Relaxed point defects in C6Si6N22Zr21 (R-3m)

Each is one defect in a periodic cell, named by the atoms that it adds and removes. Nearby atoms may have rearranged, and its site needn't be the most stable one. Unless it was free, the lattice is the bulk crystal's, which may come from another functional.

Cu in place of one Zr atom (C42CuN154Si42Zr146), relaxed in r2SCAN:
385
Lattice="7.9807 2.7646 0 1.5961 8.2937 0 1.5961 0.9215 72.918" pbc="T T T"
C 1.596 2.765 0.821
C 4.788 2.765 0.821
C 3.192 5.529 0.821
C 6.385 5.529 0.821
C 4.788 8.294 0.821
C 7.981 8.294 0.821
C 9.577 11.058 0.821
Si 3.192 1.843 1.457
Si 1.596 4.608 1.457
Si 4.788 4.608 1.457
Si 7.981 4.608 1.457
Si 3.192 7.372 1.457
Si 6.385 7.372 1.457
Si 7.981 10.137 1.457
C 3.192 1.843 3.346
C 1.596 4.608 3.346
C 4.788 4.608 3.346
C 7.981 4.608 3.346
C 3.192 7.372 3.346
C 6.385 7.372 3.346
C 7.981 10.137 3.346
Si 1.596 0.921 3.956
Si 3.192 3.686 3.956
Si 6.385 3.686 3.956
Si 1.596 6.451 3.956
Si 4.788 6.451 3.956
Si 7.981 6.451 3.956
Si 6.385 9.215 3.956
C 1.596 0.922 5.849
C 3.192 3.686 5.849
C 6.385 3.686 5.849
C 1.596 6.451 5.849
C 4.788 6.451 5.849
C 7.981 6.451 5.849
C 6.385 9.215 5.849
Si 1.596 2.765 6.451
Si 4.788 2.765 6.451
Si 3.192 5.529 6.451
Si 6.385 5.529 6.451
Si 4.788 8.294 6.451
Si 7.981 8.294 6.451
Si 9.577 11.058 6.451
N 1.596 2.765 8.197
N 4.788 2.765 8.197
N 3.192 5.529 8.197
N 6.385 5.529 8.197
N 4.788 8.294 8.197
N 7.981 8.294 8.197
N 9.577 11.058 8.197
Zr 3.192 1.843 9.371
Zr 1.596 4.608 9.371
Zr 4.788 4.608 9.371
Zr 7.981 4.608 9.371
Zr 3.192 7.372 9.371
Zr 6.384 7.372 9.371
Zr 7.981 10.137 9.371
N 1.596 0.922 10.652
N 3.192 3.686 10.652
N 6.385 3.686 10.653
N 1.596 6.451 10.653
N 4.788 6.451 10.652
N 7.981 6.451 10.652
N 6.385 9.215 10.652
Zr 1.596 2.765 12.066
Zr 4.788 2.765 12.065
Zr 3.192 5.529 12.065
Zr 6.385 5.529 12.065
Zr 4.788 8.294 12.065
Zr 7.981 8.294 12.065
Zr 9.577 11.058 12.065
N 1.596 0.922 13.503
N 3.192 3.686 13.503
N 6.385 3.686 13.504
N 1.596 6.451 13.504
N 4.788 6.451 13.504
N 7.981 6.451 13.503
N 6.384 9.215 13.504
Zr 3.192 1.843 14.792
Zr 1.596 4.607 14.792
Zr 4.788 4.608 14.791
Zr 7.981 4.608 14.792
Zr 3.193 7.372 14.791
Zr 6.385 7.372 14.791
Zr 7.981 10.137 14.79
N 1.596 2.765 16.066
N 4.789 2.764 16.065
N 3.192 5.529 16.066
N 6.385 5.529 16.066
N 4.789 8.294 16.066
N 7.981 8.294 16.065
N 9.577 11.058 16.065
Zr 1.596 0.922 17.487
Zr 3.192 3.686 17.487
Zr 6.384 3.687 17.487
Zr 1.597 6.451 17.487
Zr 4.788 6.451 17.486
Zr 7.981 6.451 17.487
Zr 6.384 9.215 17.487
N 1.596 2.765 18.916
N 4.788 2.764 18.913
N 3.192 5.529 18.915
N 6.384 5.529 18.915
N 4.789 8.294 18.915
N 7.982 8.293 18.913
N 9.577 11.059 18.913
Zr 3.194 1.845 20.222
Zr 1.593 4.608 20.222
Zr 4.79 4.606 20.22
Zr 7.981 4.605 20.222
Zr 3.19 7.371 20.22
Zr 6.385 7.375 20.22
Zr 7.981 10.137 20.212
N 1.59 0.923 21.483
N 3.194 3.68 21.483
N 6.386 3.691 21.486
N 4.788 6.451 21.481
N 7.985 6.455 21.483
N 6.38 9.214 21.486
N 9.58 9.212 21.486
Zr 1.596 2.765 22.916
Zr 4.799 2.757 22.913
Zr 3.206 5.518 22.893
Zr 6.387 5.547 22.893
Zr 4.772 8.287 22.893
Zr 7.982 8.307 22.913
Zr 9.565 11.053 22.913
N 1.588 0.919 24.339
N 3.199 3.68 24.339
N 6.386 3.746 24.3
N 4.788 6.451 24.337
N 7.983 6.46 24.339
N 6.332 9.186 24.3
N 9.628 9.184 24.3
Cu 7.983 10.136 25.246
Zr 3.249 1.85 25.639
Zr 4.814 4.561 25.624
Zr 7.958 4.555 25.639
Zr 1.562 4.653 25.639
Zr 3.139 7.373 25.624
Zr 6.412 7.418 25.624
N 1.596 2.765 26.906
N 4.739 2.796 26.95
N 3.185 5.536 26.905
N 6.382 5.52 26.905
N 7.979 8.235 26.95
N 4.798 8.297 26.905
N 9.629 11.086 26.95
Zr 1.615 0.927 28.347
Zr 3.178 3.699 28.346
Zr 6.382 3.662 28.308
Zr 7.976 6.432 28.347
Zr 4.788 6.451 28.324
Zr 6.406 9.225 28.308
Zr 9.557 9.229 28.308
N 1.596 2.765 29.76
N 4.784 2.768 29.752
N 3.187 5.538 29.756
N 6.379 5.52 29.756
N 4.799 8.294 29.756
N 7.98 8.288 29.752
N 9.582 11.061 29.752
Zr 3.195 1.843 31.022
Zr 1.595 4.609 31.022
Zr 4.791 4.607 31.019
Zr 7.98 4.605 31.022
Zr 3.191 7.37 31.019
Zr 6.383 7.375 31.019
Zr 7.981 10.137 31.021
N 1.596 0.921 32.322
N 3.193 3.686 32.322
N 6.383 3.685 32.322
N 4.788 6.451 32.321
N 7.98 6.451 32.322
N 6.386 9.215 32.322
N 9.577 9.217 32.322
Zr 1.596 2.765 33.748
Zr 4.788 2.764 33.746
Zr 3.192 5.53 33.746
Zr 6.384 5.529 33.746
Zr 4.789 8.294 33.746
Zr 7.981 8.293 33.746
Zr 9.577 11.059 33.746
N 1.596 0.921 35.17
N 3.193 3.686 35.17
N 6.384 3.686 35.17
N 4.788 6.451 35.17
N 7.98 6.451 35.17
N 6.384 9.215 35.17
N 9.577 9.215 35.17
Zr 3.192 1.843 36.448
Zr 1.596 4.608 36.448
Zr 4.789 4.608 36.448
Zr 7.981 4.608 36.448
Zr 3.192 7.372 36.448
Zr 6.384 7.372 36.448
Zr 7.981 10.137 36.447
N 1.596 2.765 37.74
N 4.788 2.765 37.74
N 3.192 5.529 37.741
N 6.384 5.529 37.741
N 4.789 8.294 37.741
N 7.981 8.294 37.74
N 9.577 11.058 37.74
Zr 1.596 0.922 39.166
Zr 3.192 3.686 39.166
Zr 6.384 3.686 39.166
Zr 4.788 6.451 39.165
Zr 7.981 6.451 39.166
Zr 6.385 9.215 39.166
Zr 9.577 9.215 39.166
N 1.596 2.765 40.59
N 4.788 2.765 40.59
N 3.192 5.529 40.59
N 6.384 5.529 40.59
N 4.788 8.294 40.59
N 7.981 8.294 40.59
N 9.577 11.058 40.59
Zr 3.192 1.843 41.873
Zr 4.788 4.608 41.873
Zr 7.981 4.608 41.873
Zr 3.192 7.372 41.873
Zr 6.385 7.372 41.873
Zr 9.577 7.372 41.873
Zr 7.981 10.137 41.872
N 1.596 0.922 43.161
N 3.192 3.686 43.161
N 6.385 3.686 43.161
N 4.788 6.451 43.161
N 7.981 6.451 43.161
N 6.385 9.215 43.161
N 9.577 9.215 43.161
Zr 1.596 2.765 44.586
Zr 4.788 2.765 44.586
Zr 3.192 5.529 44.586
Zr 6.385 5.529 44.586
Zr 4.788 8.294 44.586
Zr 7.981 8.294 44.586
Zr 9.577 11.058 44.586
N 1.596 0.922 46.011
N 3.192 3.686 46.011
N 6.384 3.686 46.011
N 4.788 6.451 46.011
N 7.981 6.451 46.011
N 6.384 9.215 46.011
N 9.577 9.215 46.011
Zr 3.192 1.843 47.295
Zr 4.788 4.608 47.296
Zr 7.981 4.608 47.295
Zr 3.192 7.372 47.296
Zr 6.384 7.372 47.296
Zr 9.577 7.372 47.295
Zr 7.981 10.137 47.296
N 1.596 2.765 48.583
N 4.788 2.765 48.583
N 3.192 5.529 48.583
N 6.385 5.529 48.583
N 4.788 8.294 48.583
N 7.981 8.294 48.583
N 9.577 11.058 48.583
Zr 1.596 0.922 50.009
Zr 3.192 3.686 50.009
Zr 6.384 3.686 50.009
Zr 4.788 6.451 50.009
Zr 7.981 6.451 50.009
Zr 6.385 9.215 50.009
Zr 9.577 9.215 50.009
N 1.596 2.765 51.433
N 4.788 2.765 51.433
N 3.192 5.529 51.433
N 6.385 5.529 51.433
N 4.788 8.294 51.433
N 7.981 8.294 51.433
N 9.577 11.058 51.433
Zr 3.192 1.843 52.717
Zr 4.788 4.608 52.717
Zr 7.981 4.608 52.717
Zr 3.192 7.372 52.717
Zr 6.384 7.372 52.717
Zr 9.577 7.372 52.717
Zr 7.981 10.137 52.717
N 1.596 0.922 54.004
N 3.192 3.686 54.004
N 6.384 3.686 54.004
N 4.788 6.451 54.004
N 7.981 6.451 54.004
N 6.384 9.215 54.004
N 9.577 9.215 54.004
Zr 4.788 2.765 55.432
Zr 3.192 5.529 55.432
Zr 6.384 5.529 55.432
Zr 9.577 5.529 55.432
Zr 4.788 8.294 55.432
Zr 7.981 8.294 55.432
Zr 9.577 11.058 55.432
N 1.596 0.922 56.856
N 3.192 3.686 56.856
N 6.384 3.686 56.856
N 4.788 6.451 56.856
N 7.981 6.451 56.856
N 6.384 9.215 56.856
N 9.577 9.215 56.856
Zr 3.192 1.843 58.139
Zr 4.788 4.608 58.139
Zr 7.981 4.608 58.139
Zr 3.192 7.372 58.139
Zr 6.384 7.372 58.139
Zr 9.577 7.372 58.139
Zr 7.981 10.137 58.139
N 4.788 2.765 59.42
N 3.192 5.529 59.42
N 6.384 5.529 59.42
N 9.577 5.529 59.42
N 4.788 8.294 59.42
N 7.981 8.294 59.42
N 9.577 11.058 59.42
Zr 1.596 0.922 60.858
Zr 3.192 3.686 60.858
Zr 6.384 3.686 60.858
Zr 4.788 6.451 60.858
Zr 7.981 6.451 60.858
Zr 6.384 9.215 60.858
Zr 9.577 9.215 60.858
N 4.788 2.765 62.272
N 3.192 5.529 62.272
N 6.384 5.529 62.272
N 9.577 5.529 62.272
N 4.788 8.294 62.272
N 7.981 8.294 62.272
N 9.577 11.058 62.272
Zr 3.192 1.843 63.555
Zr 4.788 4.608 63.555
Zr 7.981 4.608 63.555
Zr 3.192 7.372 63.555
Zr 6.384 7.372 63.555
Zr 9.577 7.372 63.555
Zr 7.981 10.137 63.555
N 1.596 0.921 64.728
N 3.192 3.686 64.728
N 6.384 3.686 64.728
N 4.788 6.451 64.728
N 7.981 6.451 64.728
N 6.384 9.215 64.728
N 9.577 9.215 64.728
Si 1.596 0.921 66.474
Si 3.192 3.686 66.474
Si 6.385 3.686 66.474
Si 4.788 6.451 66.474
Si 7.981 6.451 66.474
Si 6.385 9.215 66.474
Si 9.577 9.215 66.474
C 4.788 2.765 67.076
C 3.192 5.529 67.076
C 6.385 5.529 67.076
C 9.577 5.529 67.076
C 4.788 8.294 67.076
C 7.981 8.294 67.076
C 9.577 11.058 67.076
Si 4.788 2.765 68.97
Si 3.192 5.529 68.97
Si 6.385 5.529 68.97
Si 9.577 5.529 68.97
Si 4.788 8.294 68.97
Si 7.981 8.294 68.97
Si 9.577 11.058 68.97
C 3.192 1.843 69.579
C 4.788 4.608 69.579
C 7.981 4.608 69.579
C 3.192 7.372 69.579
C 6.385 7.372 69.579
C 9.577 7.372 69.579
C 7.981 10.137 69.579
Si 3.192 1.843 71.469
Si 4.788 4.608 71.468
Si 7.981 4.608 71.468
Si 3.192 7.372 71.468
Si 6.385 7.372 71.468
Si 9.577 7.372 71.468
Si 7.981 10.137 71.468
C 1.596 0.921 72.104
C 3.192 3.686 72.104
C 6.385 3.686 72.104
C 4.788 6.451 72.104
C 7.981 6.451 72.104
C 6.385 9.215 72.104
C 9.577 9.215 72.104

Cu in place of one Si atom (C42CuN154Si41Zr147, net moment 1 μB), relaxed in r2SCAN:
385
Lattice="7.9807 2.7646 0 1.5961 8.2937 0 1.5961 0.9215 72.918" pbc="T T T"
C 0.101 0.057 0.717
C 4.69 2.823 0.717
C 7.98 8.18 0.716
C 1.596 2.765 0.793
C 3.19 5.537 0.803
C 6.38 5.523 0.803
C 4.797 8.293 0.803
Si 3.205 1.833 1.46
Si 1.599 4.625 1.46
Si 4.794 4.605 1.459
Si 7.965 4.602 1.46
Si 3.188 7.37 1.459
Si 6.385 7.379 1.459
Cu 7.981 10.136 1.532
C 3.199 1.847 3.339
C 1.591 4.613 3.339
C 4.789 4.604 3.339
C 7.98 4.601 3.339
C 3.189 7.375 3.339
C 6.389 7.375 3.339
C 7.981 10.138 3.499
Si 1.599 0.922 3.95
Si 3.191 3.689 3.95
Si 6.384 3.656 3.968
Si 7.98 6.449 3.95
Si 1.57 6.468 3.968
Si 4.789 6.451 3.952
Si 6.412 9.231 3.968
C 1.595 0.922 5.845
C 3.194 3.686 5.845
C 4.789 6.451 5.847
C 7.981 6.453 5.845
C 6.384 3.705 5.869
C 1.612 6.443 5.869
C 6.37 9.207 5.869
Si 1.596 2.765 6.447
Si 4.791 2.763 6.452
Si 3.195 5.528 6.456
Si 6.385 5.533 6.456
Si 4.786 8.293 6.456
Si 7.982 8.297 6.452
Si 9.574 11.058 6.452
N 1.596 2.765 8.195
N 4.787 2.766 8.202
N 3.199 5.526 8.204
N 6.385 5.537 8.205
N 4.782 8.291 8.204
N 7.981 8.293 8.202
N 9.578 11.06 8.202
Zr 3.192 1.843 9.37
Zr 1.597 4.608 9.37
Zr 4.79 4.608 9.372
Zr 7.981 4.609 9.37
Zr 3.192 7.371 9.372
Zr 6.384 7.374 9.372
Zr 7.981 10.137 9.369
N 1.596 0.922 10.656
N 3.193 3.686 10.656
N 6.386 3.686 10.656
N 1.595 6.45 10.656
N 4.789 6.451 10.658
N 7.981 6.452 10.656
N 6.384 9.217 10.656
Zr 1.596 2.765 12.069
Zr 4.789 2.765 12.069
Zr 3.192 5.529 12.07
Zr 6.385 5.53 12.07
Zr 4.788 8.294 12.07
Zr 7.981 8.294 12.069
Zr 9.577 11.059 12.069
N 1.596 0.922 13.506
N 3.192 3.686 13.506
N 6.385 3.686 13.506
N 1.596 6.451 13.506
N 4.789 6.451 13.506
N 7.981 6.451 13.506
N 6.385 9.216 13.506
Zr 3.192 1.843 14.784
Zr 1.596 4.608 14.784
Zr 4.788 4.608 14.785
Zr 7.981 4.608 14.784
Zr 3.192 7.373 14.785
Zr 6.385 7.373 14.785
Zr 7.981 10.137 14.785
N 1.596 2.765 16.068
N 4.788 2.765 16.068
N 3.192 5.529 16.068
N 6.385 5.529 16.068
N 4.788 8.294 16.068
N 7.981 8.294 16.068
N 9.577 11.059 16.068
Zr 1.596 0.922 17.491
Zr 3.192 3.686 17.491
Zr 6.385 3.686 17.491
Zr 1.596 6.451 17.491
Zr 4.788 6.451 17.491
Zr 7.981 6.451 17.491
Zr 6.385 9.215 17.491
N 1.596 2.765 18.918
N 4.788 2.765 18.918
N 3.192 5.529 18.918
N 6.385 5.529 18.918
N 4.788 8.294 18.918
N 7.981 8.294 18.918
N 9.577 11.058 18.918
Zr 3.192 1.843 20.204
Zr 1.596 4.608 20.204
Zr 4.788 4.608 20.204
Zr 7.981 4.608 20.204
Zr 3.192 7.372 20.204
Zr 6.384 7.372 20.204
Zr 7.981 10.137 20.204
N 1.596 0.922 21.488
N 3.192 3.686 21.488
N 6.384 3.686 21.488
N 4.788 6.451 21.488
N 7.981 6.451 21.488
N 6.384 9.215 21.488
N 9.577 9.215 21.488
Zr 1.596 2.765 22.911
Zr 4.788 2.765 22.911
Zr 3.192 5.529 22.911
Zr 6.384 5.529 22.911
Zr 4.788 8.294 22.911
Zr 7.981 8.294 22.911
Zr 9.577 11.058 22.911
N 1.596 0.921 24.336
N 3.192 3.686 24.336
N 6.384 3.686 24.336
N 4.788 6.451 24.336
N 7.981 6.451 24.336
N 6.384 9.215 24.336
N 9.577 9.215 24.336
Zr 3.192 1.843 25.622
Zr 1.596 4.607 25.622
Zr 4.788 4.607 25.622
Zr 7.98 4.607 25.622
Zr 3.192 7.372 25.622
Zr 6.384 7.372 25.622
Zr 7.98 10.137 25.622
N 1.596 2.764 26.907
N 4.788 2.764 26.907
N 3.192 5.529 26.907
N 6.384 5.529 26.907
N 4.788 8.294 26.907
N 7.98 8.294 26.907
N 9.577 11.058 26.907
Zr 1.596 0.921 28.331
Zr 3.192 3.686 28.331
Zr 6.384 3.686 28.331
Zr 4.788 6.45 28.331
Zr 7.98 6.45 28.331
Zr 6.384 9.215 28.331
Zr 9.577 9.215 28.331
N 1.596 2.764 29.755
N 4.788 2.764 29.755
N 3.192 5.529 29.755
N 6.384 5.529 29.755
N 4.788 8.293 29.755
N 7.98 8.293 29.755
N 9.577 11.058 29.755
Zr 3.192 1.843 31.041
Zr 1.596 4.607 31.041
Zr 4.788 4.607 31.041
Zr 7.98 4.607 31.041
Zr 3.192 7.372 31.041
Zr 6.384 7.372 31.041
Zr 7.98 10.136 31.041
N 1.596 0.921 32.326
N 3.192 3.686 32.326
N 6.384 3.686 32.326
N 4.788 6.45 32.326
N 7.98 6.45 32.326
N 6.384 9.215 32.326
N 9.577 9.215 32.326
Zr 1.596 2.764 33.75
Zr 4.788 2.764 33.75
Zr 3.192 5.529 33.75
Zr 6.384 5.529 33.75
Zr 4.788 8.293 33.75
Zr 7.98 8.293 33.75
Zr 9.577 11.058 33.75
N 1.596 0.921 35.174
N 3.192 3.686 35.174
N 6.384 3.686 35.174
N 4.788 6.45 35.174
N 7.98 6.45 35.174
N 6.384 9.215 35.174
N 9.577 9.215 35.174
Zr 3.192 1.843 36.46
Zr 1.596 4.607 36.46
Zr 4.788 4.607 36.46
Zr 7.98 4.607 36.46
Zr 3.192 7.372 36.46
Zr 6.384 7.372 36.46
Zr 7.98 10.136 36.46
N 1.596 2.764 37.745
N 4.788 2.764 37.745
N 3.192 5.529 37.745
N 6.384 5.529 37.745
N 4.788 8.293 37.745
N 7.98 8.293 37.745
N 9.577 11.058 37.745
Zr 1.596 0.921 39.169
Zr 3.192 3.686 39.169
Zr 6.384 3.686 39.169
Zr 4.788 6.45 39.169
Zr 7.98 6.45 39.169
Zr 6.384 9.215 39.169
Zr 9.577 9.215 39.169
N 1.596 2.764 40.593
N 4.788 2.764 40.593
N 3.192 5.529 40.593
N 6.384 5.529 40.593
N 4.788 8.293 40.593
N 7.98 8.293 40.593
N 9.577 11.058 40.593
Zr 3.192 1.843 41.878
Zr 4.788 4.607 41.878
Zr 7.98 4.607 41.878
Zr 3.192 7.372 41.878
Zr 6.384 7.372 41.878
Zr 9.577 7.372 41.878
Zr 7.98 10.136 41.878
N 1.596 0.921 43.164
N 3.192 3.686 43.164
N 6.384 3.686 43.164
N 4.788 6.45 43.164
N 7.98 6.45 43.164
N 6.384 9.215 43.164
N 9.577 9.215 43.164
Zr 1.596 2.764 44.588
Zr 4.788 2.764 44.588
Zr 3.192 5.529 44.588
Zr 6.384 5.529 44.588
Zr 4.788 8.293 44.588
Zr 7.98 8.293 44.588
Zr 9.577 11.058 44.588
N 1.596 0.921 46.012
N 3.192 3.686 46.012
N 6.384 3.686 46.012
N 4.788 6.45 46.012
N 7.98 6.45 46.012
N 6.384 9.215 46.012
N 9.577 9.215 46.012
Zr 3.192 1.843 47.297
Zr 4.788 4.607 47.297
Zr 7.98 4.607 47.297
Zr 3.192 7.372 47.297
Zr 6.384 7.372 47.297
Zr 9.577 7.372 47.297
Zr 7.98 10.136 47.297
N 1.596 2.764 48.584
N 4.788 2.764 48.584
N 3.192 5.529 48.584
N 6.384 5.529 48.584
N 4.788 8.293 48.584
N 7.98 8.293 48.584
N 9.577 11.058 48.584
Zr 1.596 0.921 50.008
Zr 3.192 3.686 50.008
Zr 6.384 3.686 50.008
Zr 4.788 6.45 50.008
Zr 7.98 6.45 50.008
Zr 6.384 9.215 50.008
Zr 9.577 9.215 50.008
N 1.596 2.764 51.431
N 4.788 2.764 51.431
N 3.192 5.529 51.431
N 6.384 5.529 51.431
N 4.788 8.293 51.431
N 7.98 8.293 51.431
N 9.577 11.058 51.431
Zr 3.192 1.843 52.714
Zr 4.788 4.607 52.714
Zr 7.981 4.607 52.714
Zr 3.192 7.372 52.714
Zr 6.384 7.372 52.714
Zr 9.577 7.372 52.714
Zr 7.981 10.137 52.714
N 1.596 0.921 54.002
N 3.192 3.686 54.002
N 6.384 3.686 54.002
N 4.788 6.45 54.002
N 7.981 6.45 54.002
N 6.384 9.215 54.002
N 9.577 9.215 54.002
Zr 4.788 2.764 55.429
Zr 3.192 5.529 55.429
Zr 6.384 5.529 55.429
Zr 9.577 5.529 55.429
Zr 4.788 8.294 55.429
Zr 7.981 8.294 55.429
Zr 9.577 11.058 55.429
N 1.596 0.921 56.852
N 3.192 3.686 56.852
N 6.384 3.686 56.852
N 4.788 6.451 56.852
N 7.981 6.451 56.852
N 6.384 9.215 56.852
N 9.577 9.215 56.852
Zr 3.192 1.843 58.132
Zr 4.788 4.607 58.132
Zr 7.981 4.607 58.132
Zr 3.192 7.372 58.132
Zr 6.384 7.372 58.132
Zr 9.577 7.372 58.132
Zr 7.981 10.137 58.132
N 4.788 2.764 59.416
N 3.192 5.529 59.416
N 6.385 5.529 59.416
N 9.577 5.529 59.416
N 4.788 8.294 59.416
N 7.981 8.294 59.416
N 9.577 11.058 59.416
Zr 1.596 0.921 60.853
Zr 3.192 3.686 60.853
Zr 6.385 3.686 60.853
Zr 4.788 6.451 60.853
Zr 7.981 6.451 60.853
Zr 6.385 9.215 60.853
Zr 9.577 9.215 60.853
N 4.788 2.765 62.265
N 3.192 5.529 62.265
N 6.385 5.529 62.265
N 9.577 5.529 62.265
N 4.788 8.294 62.265
N 7.981 8.294 62.265
N 9.577 11.058 62.265
Zr 3.192 1.843 63.541
Zr 4.789 4.608 63.541
Zr 7.981 4.608 63.541
Zr 3.192 7.372 63.541
Zr 6.385 7.372 63.541
Zr 9.577 7.372 63.541
Zr 7.981 10.137 63.541
N 1.596 0.921 64.723
N 3.192 3.686 64.722
N 6.385 3.686 64.723
N 4.789 6.451 64.723
N 7.981 6.451 64.723
N 6.384 9.215 64.723
N 9.576 9.216 64.723
Si 1.596 0.92 66.46
Si 3.192 3.686 66.458
Si 6.386 3.686 66.46
Si 4.788 6.451 66.459
Si 7.981 6.45 66.459
Si 6.385 9.215 66.459
Si 9.576 9.216 66.46
C 4.79 2.765 67.067
C 3.191 5.53 67.067
C 6.385 5.529 67.07
C 9.577 5.528 67.067
C 4.789 8.294 67.07
C 7.981 8.294 67.07
C 9.577 11.058 67.072
Si 4.791 2.766 68.95
Si 3.19 5.531 68.95
Si 6.385 5.531 68.955
Si 9.577 5.526 68.95
Si 4.79 8.292 68.955
Si 7.979 8.293 68.955
Si 9.577 11.058 68.96
C 3.196 1.845 69.567
C 4.785 4.61 69.567
C 7.981 4.609 69.575
C 3.193 7.372 69.574
C 6.385 7.372 69.574
C 9.577 7.368 69.567
C 7.98 10.136 69.574
Si 3.21 1.849 71.444
Si 4.775 4.62 71.444
Si 9.573 7.354 71.444
Si 7.982 4.617 71.458
Si 3.2 7.367 71.458
Si 6.385 7.372 71.458
Si 7.973 10.133 71.458
C 1.598 0.924 72.115
C 3.192 3.686 72.118
C 6.381 3.686 72.114
C 4.794 6.448 72.109
C 7.98 6.456 72.109
C 6.38 9.212 72.109
C 9.579 9.212 72.114
